Relaxed structures from a DFT study of Mo on Nb's site at the coherent twin boundary on (112) in Nb (Im-3m)

They can include metastable forms and reference structures, such as a clean host or a free molecule. Learned potentials proposed many of the starting structures, and made any amorphous part.

A guest at one site (MoNb155), relaxed in r2SCAN with the slip held:
156
Lattice="0 -9.3442 0 8.5832 4.6721 0 0 0 35.1298" pbc="T T T"
Nb 0.503 -7.008 0.667
Nb 3.365 -7.008 0.665
Nb 0.501 -2.336 0.666
Nb 3.36 -2.336 0.666
Nb 6.223 -2.336 0.664
Nb 6.225 2.336 0.663
Nb 2.415 -4.672 2.014
Nb 5.279 -4.67 2.009
Nb 8.137 -4.67 2.011
Nb 2.415 -0.001 2.014
Nb 5.279 -0.002 2.009
Nb 8.137 -0.002 2.011
Nb 1.462 -7.008 3.366
Nb 1.458 -2.336 3.371
Nb 4.317 -2.336 3.366
Nb 7.183 -2.336 3.37
Nb 4.321 2.336 3.359
Nb 7.182 2.336 3.365
Nb 0.501 -4.669 4.721
Nb 3.364 -4.668 4.724
Nb 6.221 -4.67 4.717
Nb 0.501 -0.003 4.721
Nb 3.364 -0.004 4.724
Nb 6.221 -0.002 4.717
Nb 2.386 -7.008 6.052
Nb 2.385 -2.336 6.073
Nb 5.25 -2.336 6.06
Nb 8.118 -2.336 6.082
Nb 5.237 2.336 6.059
Nb 8.11 2.336 6.068
Nb 1.422 -4.692 7.397
Nb 4.295 -4.675 7.388
Nb 7.157 -4.691 7.373
Nb 1.422 0.02 7.397
Nb 4.295 0.003 7.388
Nb 7.157 0.019 7.373
Mo 0.578 -7.008 8.73
Nb 3.37 -7.008 8.745
Nb 0.593 -2.336 8.77
Nb 3.476 -2.336 8.766
Nb 6.39 -2.336 8.757
Nb 6.294 2.336 8.76
Nb 2.02 -4.676 10.12
Nb 4.888 -4.675 10.111
Nb 7.761 -4.663 10.102
Nb 2.02 0.004 10.12
Nb 4.888 0.002 10.111
Nb 7.761 -0.009 10.102
Nb 0.016 -7.008 11.463
Nb 2.867 -7.008 11.504
Nb 0.007 -2.336 11.492
Nb 2.875 -2.336 11.495
Nb 5.741 -2.336 11.489
Nb 5.726 2.336 11.501
Nb 0.953 -4.674 12.814
Nb 3.817 -4.669 12.818
Nb 6.68 -4.666 12.815
Nb 0.953 0.002 12.814
Nb 3.817 -0.003 12.818
Nb 6.68 -0.006 12.815
Nb 1.928 -7.008 14.158
Nb 1.934 -2.336 14.156
Nb 4.794 -2.336 14.165
Nb 7.654 -2.336 14.158
Nb 4.793 2.336 14.162
Nb 7.655 2.336 14.155
Nb 0.026 -4.673 15.512
Nb 2.889 -4.672 15.513
Nb 5.751 -4.671 15.516
Nb 0.026 0.001 15.512
Nb 2.889 0 15.513
Nb 5.751 -0.001 15.516
Nb 0.983 -7.008 16.866
Nb 3.847 -7.008 16.87
Nb 0.982 -2.336 16.865
Nb 3.841 -2.336 16.872
Nb 6.702 -2.336 16.872
Nb 6.707 2.336 16.867
Nb 1.929 -4.672 18.214
Nb 4.79 -4.672 18.216
Nb 7.652 -4.672 18.217
Nb 1.929 0 18.214
Nb 4.79 0 18.216
Nb 7.652 0 18.217
Nb 0.015 -7.008 19.562
Nb 2.877 -7.008 19.561
Nb 0.014 -2.336 19.562
Nb 2.874 -2.336 19.562
Nb 5.736 -2.336 19.563
Nb 5.738 2.336 19.563
Nb 0.97 -4.672 20.916
Nb 3.831 -4.672 20.917
Nb 6.692 -4.672 20.918
Nb 0.97 0 20.916
Nb 3.831 0 20.917
Nb 6.692 0 20.918
Nb 1.927 -7.008 22.271
Nb 1.926 -2.336 22.271
Nb 4.787 -2.336 22.272
Nb 7.649 -2.336 22.271
Nb 4.788 2.336 22.272
Nb 7.648 2.336 22.272
Nb 0.04 -4.672 23.616
Nb 2.901 -4.672 23.615
Nb 5.762 -4.672 23.617
Nb 0.04 0 23.616
Nb 2.901 0 23.615
Nb 5.762 0 23.617
Nb 0.983 -7.008 24.941
Nb 3.844 -7.008 24.941
Nb 0.984 -2.336 24.941
Nb 3.844 -2.336 24.94
Nb 6.705 -2.336 24.941
Nb 6.705 2.336 24.941
Nb 1.826 -4.672 26.323
Nb 4.687 -4.672 26.323
Nb 7.548 -4.672 26.322
Nb 1.826 0 26.323
Nb 4.687 0 26.323
Nb 7.548 0 26.322
Nb 0.396 -7.008 27.687
Nb 3.257 -7.008 27.688
Nb 0.396 -2.336 27.687
Nb 3.258 -2.336 27.687
Nb 6.118 -2.336 27.687
Nb 6.118 2.336 27.687
Nb 2.416 -4.672 29.069
Nb 5.276 -4.672 29.069
Nb 8.138 -4.672 29.069
Nb 2.416 0 29.069
Nb 5.276 0 29.069
Nb 8.138 0 29.069
Nb 1.472 -7.008 30.394
Nb 1.471 -2.336 30.394
Nb 4.333 -2.336 30.394
Nb 7.195 -2.336 30.393
Nb 4.333 2.336 30.394
Nb 7.194 2.336 30.393
Nb 0.498 -4.672 31.739
Nb 3.359 -4.672 31.739
Nb 6.221 -4.671 31.738
Nb 0.498 0 31.739
Nb 3.359 0 31.739
Nb 6.221 -0.001 31.738
Nb 2.405 -7.008 33.095
Nb 2.403 -2.336 33.094
Nb 5.264 -2.336 33.093
Nb 8.128 -2.336 33.092
Nb 5.265 2.336 33.092
Nb 8.125 2.336 33.092
Nb 1.447 -4.672 34.449
Nb 4.308 -4.671 34.447
Nb 7.17 -4.671 34.447
Nb 1.447 0 34.449
Nb 4.308 -0.001 34.447
Nb 7.17 -0.001 34.447

A guest at one site (MoNb155), relaxed in r2SCAN with the slip held:
156
Lattice="0 -9.3442 0 8.5832 4.6721 0 0 0 35.1298" pbc="T T T"
Nb 0.5 -7.01 0.664
Nb 3.361 -7.008 0.666
Nb 0.5 -2.335 0.664
Nb 3.361 -2.336 0.666
Nb 6.225 -2.337 0.664
Nb 6.225 2.337 0.664
Nb 2.418 -4.672 2.014
Nb 5.275 -4.672 2.012
Nb 8.136 -4.672 2.015
Nb 2.41 0 2.011
Nb 5.275 0 2.001
Nb 8.141 0 2.014
Nb 1.456 -7.007 3.363
Nb 1.456 -2.337 3.363
Nb 4.319 -2.335 3.37
Nb 7.179 -2.341 3.365
Nb 4.319 2.335 3.37
Nb 7.179 2.341 3.365
Nb 0.505 -4.672 4.717
Nb 3.361 -4.672 4.72
Nb 6.222 -4.672 4.717
Nb 3.362 0 4.704
Nb 6.21 0 4.715
Nb 0.518 0 4.758
Nb 8.1 -2.324 6.048
Nb 8.1 2.324 6.048
Nb 2.374 -7.042 6.069
Nb 2.374 -2.303 6.069
Nb 5.244 -2.338 6.064
Nb 5.244 2.338 6.064
Nb 1.442 -4.672 7.376
Nb 4.293 -4.672 7.373
Nb 7.202 -4.672 7.376
Mo 1.429 0 7.373
Nb 4.251 0 7.387
Nb 7.159 0 7.376
Nb 0.598 -7.036 8.723
Nb 0.598 -2.308 8.723
Nb 3.454 -7.006 8.763
Nb 3.454 -2.339 8.763
Nb 6.317 -2.332 8.755
Nb 6.317 2.332 8.755
Nb 2.023 -4.672 10.105
Nb 4.893 -4.672 10.12
Nb 7.746 -4.672 10.114
Nb 2.037 0 10.075
Nb 4.904 0 10.118
Nb 7.762 0 10.111
Nb 0.012 -7.011 11.488
Nb 2.873 -7.013 11.495
Nb 0.012 -2.333 11.488
Nb 2.873 -2.332 11.495
Nb 5.736 -2.338 11.497
Nb 5.736 2.338 11.497
Nb 0.954 -4.672 12.812
Nb 3.816 -4.672 12.818
Nb 6.677 -4.672 12.822
Nb 0.957 0 12.809
Nb 3.817 0 12.815
Nb 6.679 0 12.824
Nb 1.929 -7.009 14.157
Nb 1.929 -2.335 14.157
Nb 4.791 -2.336 14.162
Nb 7.653 -2.337 14.163
Nb 4.791 2.336 14.162
Nb 7.653 2.337 14.163
Nb 0.026 -4.672 15.513
Nb 2.887 -4.672 15.513
Nb 5.749 -4.672 15.52
Nb 0.026 0 15.516
Nb 2.885 0 15.513
Nb 5.747 0 15.52
Nb 0.982 -7.008 16.869
Nb 3.842 -7.008 16.87
Nb 0.982 -2.336 16.869
Nb 3.842 -2.336 16.87
Nb 6.703 -2.336 16.872
Nb 6.703 2.336 16.872
Nb 1.929 -4.672 18.215
Nb 4.789 -4.672 18.218
Nb 7.651 -4.672 18.219
Nb 1.928 0 18.216
Nb 4.788 0 18.217
Nb 7.651 0 18.217
Nb 0.014 -7.008 19.565
Nb 2.874 -7.008 19.563
Nb 0.014 -2.336 19.565
Nb 2.874 -2.336 19.563
Nb 5.736 -2.336 19.565
Nb 5.736 2.336 19.565
Nb 0.97 -4.672 20.918
Nb 3.831 -4.672 20.918
Nb 6.692 -4.672 20.92
Nb 0.969 0 20.919
Nb 3.831 0 20.918
Nb 6.692 0 20.919
Nb 1.927 -7.008 22.273
Nb 1.927 -2.336 22.273
Nb 4.787 -2.336 22.273
Nb 7.649 -2.336 22.274
Nb 4.787 2.336 22.273
Nb 7.649 2.336 22.274
Nb 0.04 -4.672 23.618
Nb 2.9 -4.672 23.617
Nb 5.761 -4.672 23.618
Nb 0.04 0 23.618
Nb 2.901 0 23.617
Nb 5.761 0 23.617
Nb 0.984 -7.008 24.942
Nb 3.845 -7.008 24.942
Nb 0.984 -2.336 24.942
Nb 3.845 -2.336 24.942
Nb 6.705 -2.336 24.942
Nb 6.705 2.336 24.942
Nb 1.827 -4.672 26.324
Nb 4.688 -4.672 26.324
Nb 7.549 -4.672 26.324
Nb 1.827 0 26.324
Nb 4.688 0 26.324
Nb 7.549 0 26.324
Nb 0.398 -7.008 27.689
Nb 3.258 -7.008 27.689
Nb 0.398 -2.336 27.689
Nb 3.258 -2.336 27.689
Nb 6.119 -2.336 27.688
Nb 6.119 2.336 27.688
Nb 2.415 -4.672 29.07
Nb 5.278 -4.672 29.07
Nb 8.138 -4.672 29.07
Nb 2.416 0 29.07
Nb 5.277 0 29.07
Nb 8.138 0 29.069
Nb 1.472 -7.008 30.396
Nb 1.472 -2.336 30.396
Nb 4.334 -2.336 30.394
Nb 7.194 -2.337 30.394
Nb 4.334 2.336 30.394
Nb 7.194 2.337 30.394
Nb 0.498 -4.672 31.739
Nb 3.359 -4.672 31.739
Nb 6.22 -4.672 31.74
Nb 0.499 0 31.738
Nb 3.361 0 31.74
Nb 6.222 0 31.739
Nb 2.403 -7.008 33.094
Nb 2.403 -2.336 33.094
Nb 5.264 -2.336 33.093
Nb 8.126 -2.336 33.093
Nb 5.264 2.336 33.093
Nb 8.126 2.336 33.093
Nb 1.449 -4.672 34.449
Nb 4.307 -4.672 34.449
Nb 7.168 -4.672 34.449
Nb 1.448 0 34.449
Nb 4.31 0 34.446
Nb 7.171 0 34.449

A guest at one site (MoNb155), relaxed in r2SCAN with the slip held:
156
Lattice="0 -9.3442 0 8.5832 4.6721 0 0 0 35.1298" pbc="T T T"
Nb 0.503 -7.008 0.673
Nb 3.358 -7.008 0.668
Nb 0.504 -2.336 0.67
Nb 3.364 -2.336 0.669
Nb 6.222 -2.336 0.666
Nb 6.222 2.336 0.655
Nb 2.415 -4.67 2.014
Nb 5.276 -4.672 2.014
Nb 8.137 -4.667 2.01
Nb 2.415 -0.002 2.014
Nb 5.276 0 2.014
Nb 8.137 -0.005 2.01
Nb 4.319 2.336 3.347
Nb 1.477 -7.008 3.408
Nb 1.459 -2.336 3.369
Nb 4.315 -2.336 3.366
Nb 7.181 -2.336 3.364
Nb 7.171 2.336 3.361
Nb 0.492 -4.66 4.708
Nb 3.347 -4.704 4.73
Nb 6.22 -4.668 4.715
Nb 0.492 -0.012 4.708
Nb 3.347 0.032 4.73
Nb 6.22 -0.004 4.715
Mo 2.386 -7.008 6.046
Nb 5.248 -2.336 6.045
Nb 5.206 2.336 6.05
Nb 2.385 -2.336 6.053
Nb 8.152 -2.336 6.051
Nb 8.105 2.336 6.063
Nb 1.45 -4.701 7.352
Nb 4.303 -4.665 7.377
Nb 7.161 -4.678 7.374
Nb 1.45 0.029 7.352
Nb 4.303 -0.007 7.377
Nb 7.161 0.006 7.374
Nb 3.42 -7.008 8.701
Nb 3.451 -2.336 8.748
Nb 6.323 -2.336 8.748
Nb 0.591 -7.008 8.762
Nb 0.596 -2.336 8.753
Nb 6.301 2.336 8.75
Nb 2.026 -4.675 10.11
Nb 4.885 -4.674 10.108
Nb 7.749 -4.674 10.113
Nb 2.026 0.003 10.11
Nb 4.885 0.002 10.108
Nb 7.749 0.002 10.113
Nb 0.008 -7.008 11.501
Nb 2.866 -7.008 11.486
Nb 0.01 -2.336 11.489
Nb 2.872 -2.336 11.492
Nb 5.733 -2.336 11.494
Nb 5.731 2.336 11.494
Nb 0.955 -4.672 12.819
Nb 3.814 -4.673 12.816
Nb 6.675 -4.672 12.818
Nb 0.955 0 12.819
Nb 3.814 0.001 12.816
Nb 6.675 0 12.818
Nb 1.93 -7.008 14.162
Nb 1.93 -2.336 14.161
Nb 4.789 -2.336 14.161
Nb 7.651 -2.336 14.164
Nb 4.789 2.336 14.16
Nb 7.651 2.336 14.161
Nb 0.026 -4.672 15.517
Nb 2.887 -4.672 15.515
Nb 5.747 -4.673 15.515
Nb 0.026 0 15.517
Nb 2.887 0 15.515
Nb 5.747 0.001 15.515
Nb 0.982 -7.008 16.872
Nb 3.844 -7.008 16.87
Nb 0.982 -2.336 16.87
Nb 3.844 -2.336 16.87
Nb 6.705 -2.336 16.872
Nb 6.704 2.336 16.871
Nb 1.929 -4.672 18.218
Nb 4.791 -4.672 18.217
Nb 7.652 -4.672 18.218
Nb 1.929 0 18.218
Nb 4.791 0 18.217
Nb 7.652 0 18.218
Nb 0.016 -7.008 19.565
Nb 2.877 -7.008 19.565
Nb 0.016 -2.336 19.565
Nb 2.877 -2.336 19.564
Nb 5.738 -2.336 19.564
Nb 5.738 2.336 19.564
Nb 0.972 -4.672 20.92
Nb 3.833 -4.672 20.919
Nb 6.694 -4.672 20.919
Nb 0.972 0 20.92
Nb 3.833 0 20.919
Nb 6.694 0 20.919
Nb 1.929 -7.008 22.274
Nb 1.929 -2.336 22.274
Nb 4.79 -2.336 22.274
Nb 7.651 -2.336 22.274
Nb 4.79 2.336 22.274
Nb 7.651 2.336 22.274
Nb 0.042 -4.672 23.618
Nb 2.903 -4.672 23.618
Nb 5.764 -4.672 23.618
Nb 0.042 0 23.618
Nb 2.903 0 23.618
Nb 5.764 0 23.618
Nb 0.985 -7.008 24.943
Nb 3.847 -7.008 24.944
Nb 0.985 -2.336 24.943
Nb 3.847 -2.336 24.943
Nb 6.708 -2.336 24.943
Nb 6.708 2.336 24.943
Nb 1.828 -4.672 26.325
Nb 4.689 -4.672 26.325
Nb 7.55 -4.672 26.325
Nb 1.828 0 26.325
Nb 4.689 0 26.325
Nb 7.55 0 26.325
Nb 0.397 -7.008 27.689
Nb 3.258 -7.008 27.69
Nb 0.397 -2.336 27.689
Nb 3.258 -2.336 27.69
Nb 6.12 -2.336 27.69
Nb 6.12 2.336 27.689
Nb 2.416 -4.672 29.072
Nb 5.277 -4.672 29.071
Nb 8.138 -4.672 29.071
Nb 2.416 0 29.072
Nb 5.277 0 29.071
Nb 8.138 0 29.071
Nb 1.473 -7.008 30.395
Nb 1.472 -2.336 30.396
Nb 4.333 -2.336 30.396
Nb 7.194 -2.336 30.396
Nb 4.334 2.336 30.397
Nb 7.195 2.336 30.396
Nb 0.499 -4.672 31.74
Nb 3.359 -4.672 31.742
Nb 6.22 -4.672 31.74
Nb 0.499 0 31.74
Nb 3.359 0 31.742
Nb 6.22 0 31.74
Nb 2.403 -7.008 33.098
Nb 2.404 -2.336 33.097
Nb 5.263 -2.336 33.095
Nb 8.124 -2.336 33.095
Nb 5.265 2.336 33.093
Nb 8.128 2.336 33.096
Nb 7.172 -4.671 34.448
Nb 7.172 -0.001 34.448
Nb 1.446 -4.674 34.451
Nb 4.308 -4.671 34.452
Nb 1.446 0.002 34.451
Nb 4.308 -0.001 34.452

A guest at one site (MoNb155), relaxed in r2SCAN with the slip held:
156
Lattice="0 -9.3442 0 8.5832 4.6721 0 0 0 35.1298" pbc="T T T"
Nb 0.491 -6.994 0.655
Nb 3.348 -7.045 0.681
Nb 0.491 -2.35 0.655
Nb 3.348 -2.299 0.681
Nb 6.218 -2.342 0.663
Nb 6.218 2.342 0.663
Nb 2.412 -4.672 2
Nb 5.272 -4.672 1.996
Nb 8.178 -4.672 2.005
Mo 2.408 0 2
Nb 5.226 0 2.001
Nb 8.134 0 2.008
Nb 1.467 -7.045 3.33
Nb 1.467 -2.299 3.33
Nb 4.322 -2.348 3.357
Nb 7.179 -2.329 3.35
Nb 4.322 2.348 3.357
Nb 7.179 2.329 3.35
Nb 0.5 -4.672 4.698
Nb 3.352 -4.672 4.699
Nb 6.225 -4.672 4.703
Nb 0.494 0 4.714
Nb 3.342 0 4.657
Nb 6.218 0 4.701
Nb 2.383 -7.008 6.04
Nb 2.383 -2.336 6.04
Nb 5.243 -2.331 6.044
Nb 8.105 -2.335 6.041
Nb 5.243 2.331 6.044
Nb 8.105 2.335 6.041
Nb 1.438 -4.672 7.365
Nb 4.296 -4.672 7.364
Nb 7.16 -4.672 7.374
Nb 1.442 0 7.362
Nb 4.299 0 7.364
Nb 7.163 0 7.368
Nb 0.596 -7.009 8.745
Nb 3.457 -7.01 8.748
Nb 0.596 -2.336 8.745
Nb 3.457 -2.334 8.748
Nb 6.315 -2.335 8.75
Nb 6.315 2.335 8.75
Nb 2.027 -4.672 10.112
Nb 4.887 -4.672 10.112
Nb 7.747 -4.672 10.114
Nb 2.027 0 10.11
Nb 4.891 0 10.116
Nb 7.75 0 10.113
Nb 0.01 -7.008 11.494
Nb 2.871 -7.009 11.494
Nb 0.01 -2.336 11.494
Nb 2.871 -2.336 11.494
Nb 5.732 -2.336 11.496
Nb 5.732 2.336 11.496
Nb 0.954 -4.672 12.82
Nb 3.814 -4.672 12.82
Nb 6.676 -4.672 12.82
Nb 0.954 0 12.818
Nb 3.815 0 12.821
Nb 6.677 0 12.821
Nb 1.929 -7.008 14.164
Nb 1.929 -2.336 14.164
Nb 4.789 -2.336 14.165
Nb 7.651 -2.336 14.165
Nb 4.789 2.336 14.165
Nb 7.651 2.336 14.165
Nb 0.025 -4.672 15.519
Nb 2.886 -4.672 15.519
Nb 5.747 -4.672 15.519
Nb 0.025 0 15.519
Nb 2.886 0 15.519
Nb 5.747 0 15.52
Nb 0.981 -7.008 16.874
Nb 3.842 -7.008 16.874
Nb 0.981 -2.336 16.874
Nb 3.842 -2.336 16.874
Nb 6.703 -2.336 16.874
Nb 6.703 2.336 16.874
Nb 1.929 -4.672 18.221
Nb 4.79 -4.672 18.221
Nb 7.651 -4.672 18.221
Nb 1.929 0 18.221
Nb 4.79 0 18.221
Nb 7.651 0 18.221
Nb 0.015 -7.008 19.568
Nb 2.876 -7.008 19.568
Nb 0.015 -2.336 19.568
Nb 2.876 -2.336 19.568
Nb 5.737 -2.336 19.568
Nb 5.737 2.336 19.568
Nb 0.972 -4.672 20.923
Nb 3.832 -4.672 20.923
Nb 6.694 -4.672 20.923
Nb 0.971 0 20.923
Nb 3.833 0 20.923
Nb 6.694 0 20.923
Nb 1.928 -7.008 22.277
Nb 1.928 -2.336 22.277
Nb 4.79 -2.336 22.277
Nb 7.651 -2.336 22.277
Nb 4.79 2.336 22.277
Nb 7.651 2.336 22.277
Nb 0.042 -4.672 23.622
Nb 2.903 -4.672 23.622
Nb 5.764 -4.672 23.622
Nb 0.042 0 23.621
Nb 2.903 0 23.622
Nb 5.764 0 23.622
Nb 0.986 -7.008 24.947
Nb 3.847 -7.008 24.947
Nb 0.986 -2.336 24.947
Nb 3.847 -2.336 24.947
Nb 6.708 -2.336 24.946
Nb 6.708 2.336 24.946
Nb 1.83 -4.672 26.329
Nb 4.69 -4.672 26.329
Nb 7.55 -4.672 26.328
Nb 1.829 0 26.328
Nb 4.69 0 26.33
Nb 7.552 0 26.329
Nb 0.399 -7.009 27.692
Nb 3.259 -7.008 27.694
Nb 0.399 -2.335 27.692
Nb 3.259 -2.336 27.694
Nb 6.121 -2.336 27.694
Nb 6.121 2.336 27.694
Nb 2.417 -4.672 29.076
Nb 5.277 -4.672 29.075
Nb 8.139 -4.672 29.076
Nb 2.418 0 29.077
Nb 5.28 0 29.074
Nb 8.141 0 29.076
Nb 1.473 -7.01 30.4
Nb 1.473 -2.334 30.4
Nb 4.335 -2.337 30.402
Nb 7.199 -2.337 30.398
Nb 4.335 2.337 30.402
Nb 7.199 2.337 30.398
Nb 0.503 -4.672 31.746
Nb 3.362 -4.672 31.746
Nb 6.221 -4.672 31.744
Nb 3.357 0 31.746
Nb 6.221 0 31.735
Nb 0.501 0 31.751
Nb 2.404 -7.007 33.1
Nb 2.404 -2.337 33.1
Nb 5.265 -2.335 33.101
Nb 8.125 -2.341 33.095
Nb 5.265 2.335 33.101
Nb 8.125 2.341 33.095
Nb 7.17 -4.672 34.449
Nb 4.312 0 34.434
Nb 7.162 0 34.447
Nb 1.453 -4.672 34.451
Nb 4.306 -4.672 34.452
Nb 1.465 0 34.496

A guest at one site (MoNb155), relaxed in r2SCAN with the slip held:
156
Lattice="0 -9.3442 0 8.5832 4.6721 0 0 0 35.1298" pbc="T T T"
Mo 0.498 -7.008 0.657
Nb 3.314 -7.008 0.654
Nb 0.498 -2.336 0.657
Nb 3.36 -2.336 0.651
Nb 6.265 -2.336 0.66
Nb 6.219 2.336 0.663
Nb 2.418 -4.659 2.002
Nb 5.275 -4.678 1.996
Nb 8.146 -4.634 1.979
Nb 2.418 -0.013 2.002
Nb 5.275 0.006 1.996
Nb 8.146 -0.038 1.979
Nb 1.436 -7.008 3.303
Nb 1.448 -2.336 3.346
Nb 4.32 -2.336 3.35
Nb 4.313 2.336 3.348
Nb 7.178 2.336 3.344
Nb 7.172 -2.336 3.363
Nb 0.496 -4.671 4.696
Nb 3.357 -4.677 4.7
Nb 6.218 -4.673 4.697
Nb 0.496 -0.001 4.696
Nb 3.357 0.005 4.7
Nb 6.218 0 4.697
Nb 2.381 -7.008 6.037
Nb 2.38 -2.336 6.041
Nb 8.108 -2.336 6.04
Nb 5.245 2.336 6.043
Nb 8.103 2.336 6.04
Nb 5.244 -2.336 6.051
Nb 1.439 -4.673 7.366
Nb 4.297 -4.673 7.369
Nb 7.161 -4.672 7.365
Nb 1.439 0.001 7.366
Nb 4.297 0.001 7.369
Nb 7.161 0 7.365
Nb 0.596 -7.008 8.747
Nb 3.457 -7.008 8.748
Nb 0.595 -2.336 8.748
Nb 3.455 -2.336 8.748
Nb 6.318 2.336 8.749
Nb 6.316 -2.336 8.751
Nb 2.026 -4.673 10.113
Nb 4.888 -4.673 10.115
Nb 7.749 -4.672 10.113
Nb 2.026 0.001 10.113
Nb 4.888 0.001 10.115
Nb 7.749 0 10.113
Nb 0.009 -7.008 11.495
Nb 2.87 -7.008 11.496
Nb 0.009 -2.336 11.495
Nb 2.87 -2.336 11.495
Nb 5.732 -2.336 11.496
Nb 5.732 2.336 11.496
Nb 0.953 -4.672 12.82
Nb 3.814 -4.672 12.821
Nb 6.675 -4.672 12.82
Nb 0.953 0 12.82
Nb 3.814 0 12.821
Nb 6.675 0 12.82
Nb 1.928 -7.008 14.165
Nb 1.928 -2.336 14.165
Nb 4.789 -2.336 14.165
Nb 7.65 -2.336 14.165
Nb 4.789 2.336 14.166
Nb 7.65 2.336 14.165
Nb 0.024 -4.672 15.52
Nb 2.885 -4.672 15.52
Nb 5.746 -4.672 15.52
Nb 0.024 0 15.52
Nb 2.885 0 15.52
Nb 5.746 0 15.52
Nb 0.981 -7.008 16.875
Nb 3.842 -7.008 16.875
Nb 0.981 -2.336 16.875
Nb 3.842 -2.336 16.875
Nb 6.703 -2.336 16.875
Nb 6.703 2.336 16.875
Nb 1.929 -4.672 18.222
Nb 4.79 -4.672 18.222
Nb 7.651 -4.672 18.222
Nb 1.929 0 18.222
Nb 4.79 0 18.222
Nb 7.651 0 18.222
Nb 0.015 -7.008 19.569
Nb 2.876 -7.008 19.569
Nb 0.015 -2.336 19.569
Nb 2.876 -2.336 19.569
Nb 5.737 -2.336 19.569
Nb 5.737 2.336 19.569
Nb 0.972 -4.672 20.924
Nb 3.833 -4.672 20.924
Nb 6.694 -4.672 20.924
Nb 0.972 0 20.924
Nb 3.833 0 20.924
Nb 6.694 0 20.924
Nb 1.929 -7.008 22.278
Nb 1.929 -2.336 22.279
Nb 4.79 -2.336 22.278
Nb 7.651 -2.336 22.279
Nb 4.79 2.336 22.278
Nb 7.651 2.336 22.279
Nb 0.043 -4.672 23.623
Nb 2.904 -4.672 23.623
Nb 5.765 -4.672 23.623
Nb 0.043 0 23.623
Nb 2.904 0 23.623
Nb 5.765 0 23.623
Nb 0.987 -7.008 24.949
Nb 3.847 -7.008 24.948
Nb 0.987 -2.336 24.949
Nb 3.847 -2.336 24.947
Nb 6.709 -2.336 24.948
Nb 6.709 2.336 24.948
Nb 1.831 -4.672 26.331
Nb 4.691 -4.671 26.329
Nb 7.553 -4.671 26.33
Nb 1.831 0 26.331
Nb 4.691 -0.001 26.329
Nb 7.553 -0.001 26.33
Nb 0.4 -7.008 27.697
Nb 3.263 -7.008 27.692
Nb 0.401 -2.336 27.696
Nb 3.261 -2.336 27.695
Nb 6.122 -2.336 27.696
Nb 6.125 2.336 27.695
Nb 2.418 -4.672 29.078
Nb 5.282 -4.672 29.074
Nb 8.14 -4.672 29.077
Nb 2.418 0 29.078
Nb 5.282 -0.001 29.074
Nb 8.14 -0.001 29.077
Nb 1.471 -7.008 30.403
Nb 1.476 -2.336 30.404
Nb 4.335 -2.336 30.401
Nb 7.198 -2.336 30.406
Nb 4.335 2.336 30.393
Nb 7.199 2.336 30.403
Nb 0.499 -4.671 31.747
Nb 3.361 -4.672 31.747
Nb 6.222 -4.667 31.743
Nb 0.499 -0.001 31.747
Nb 3.361 0 31.747
Nb 6.222 -0.005 31.743
Nb 2.408 -7.008 33.081
Nb 2.401 -2.336 33.1
Nb 5.266 -2.336 33.096
Nb 8.143 -2.336 33.141
Nb 5.259 2.336 33.094
Nb 8.131 2.336 33.098
Nb 4.304 -4.666 34.447
Nb 7.161 -4.685 34.442
Nb 4.304 -0.006 34.447
Nb 7.161 0.013 34.442
Nb 1.433 -4.71 34.465
Nb 1.433 0.038 34.465
